Relaxed crystal structures

CdSe2 (Pa-3), relaxed in r2SCAN:
{"group": "Pa-3", "cell": {"a": 6.679}, "sites": [["Cd", "4a", 0, 0, 0], ["Se", "8c", 0.3975, 0.3975, 0.3975]]}

CdSe2 (Pa-3), relaxed in HSEsol:
{"group": "Pa-3", "cell": {"a": 6.594}, "sites": [["Cd", "4a", 0, 0, 0], ["Se", "8c", 0.3973, 0.3973, 0.3973]]}

Cd4GeSe6 (Cc), relaxed in r2SCAN:
{"group": "Cc", "cell": {"a": 13.009, "b": 7.506, "c": 13.001, "beta": 109.89}, "sites": [["Cd", "4a", 0, 0.0746, 0], ["Cd", "4a", 0.1344, 0.2966, 0.3432], ["Cd", "4a", 0.3187, 0.3916, 0.6933], ["Cd", "4a", 0.3434, 0.1057, 0.0062], ["Ge", "4a", 0.069, 0.2306, 0.7563], ["Se", "4a", 0.1136, 0.484, 0.6735], ["Se", "4a", 0.1446, 0.2752, 0.9454], ["Se", "4a", 0.1441, 0.0198, 0.2036], ["Se", "4a", 0.3233, 0.247, 0.5074], ["Se", "4a", 0.3789, 0.2588, 0.2039], ["Se", "4a", 0.4493, 0.2715, 0.8864]]}

GeSe2 (Fdd2), relaxed in r2SCAN:
{"group": "Fdd2", "cell": {"a": 12.394, "b": 23.885, "c": 7.44}, "sites": [["Ge", "8a", 0, 0, 0], ["Ge", "16b", 0.1268, 0.1375, -0.0107], ["Se", "16b", 0.049, 0.0739, 0.198], ["Se", "16b", 0.0627, 0.1288, 0.6898], ["Se", "16b", 0.0883, 0.2288, 0.0929]]}

CdSe (P63mc), relaxed in r2SCAN:
{"group": "P6_3mc", "cell": {"a": 4.34, "c": 7.078}, "sites": [["Cd", "2b", "1/3", "2/3", 0], ["Se", "2b", "1/3", "2/3", 0.3759]]}
